Y5CuGa4 (P4/mmm)

The starting structure is a guess, made by putting other elements into a known structure and scaling its cell.

r2SCAN: meta-GGA DFT (our DFT code), gave the structure
HSE06: hybrid DFT (our DFT code), at the r2SCAN geometry
PBEsol: plane-wave DFT (our DFT code), relaxed for itself
PET-OMAD-S: machine-learned potential, relaxed for itself

Computing times, on virtual CPUs of a shared AMD EPYC server
Method | k-points | One run
r2SCAN (our DFT code) | 10×10×2 | 79 s on 1 CPU
r2SCAN (GPAW) | 10×10×2 | not given
PBEsol (our DFT code) | 10×10×2 | 52 s on 1 CPU
HSE06 (our DFT code) | 10×10×2 | 54 s on 8 CPUs
PET-OMAD-S | n/a | under 1 s on 1 CPU
One run is the wall time to compute the 10-atom cell from scratch, at fixed geometry with those k-points, plus any analysis of its bands, orbitals and charges, which differs between methods.

HSE06 tends to make a metal's bands too wide and its moments too large, so a GGA is often nearer to measurement. The density of states is a broadened average over interpolated bands, and can be 20% or more from the value at the Fermi level itself.

The crystal is tetragonal (P4/mmm). Its primitive cell in fractional coordinates:
a, b, c = 3.517, 3.517, 18.052 Å; α, β, γ = 90°, 90°, 90°
Cu 0.5 0.5 0.5
Ga 0.5 0.5 0.1012
Ga 0.5 0.5 0.8988
Ga 0.5 0.5 0.3052
Ga 0.5 0.5 0.6948
Y 0 0 0
Y 0 0 0.2028
Y 0 0 0.7972
Y 0 0 0.4051
Y 0 0 0.5949

Formation energy (eV/atom): r2SCAN gives −0.579, PBEsol gives −0.551, PET-OMAD-S gives −0.560
Volume per atom (Å³): r2SCAN gives 22.33, PBEsol gives 21.56, PET-OMAD-S gives 21.60
Bulk modulus (GPa): PBEsol gives 73, PET-OMAD-S gives 68
Density of states at E_F (states/eV per atom): r2SCAN gives 0.57, HSE06 gives 0.48, PBEsol gives 0.62
Highest phonon at Γ (cm⁻¹): PBEsol gives 170, PET-OMAD-S gives 166

It has no band gap in r2SCAN. It has none in HSE06 either.

At 0 K, PBEsol finds no imaginary vibration at the zone centre.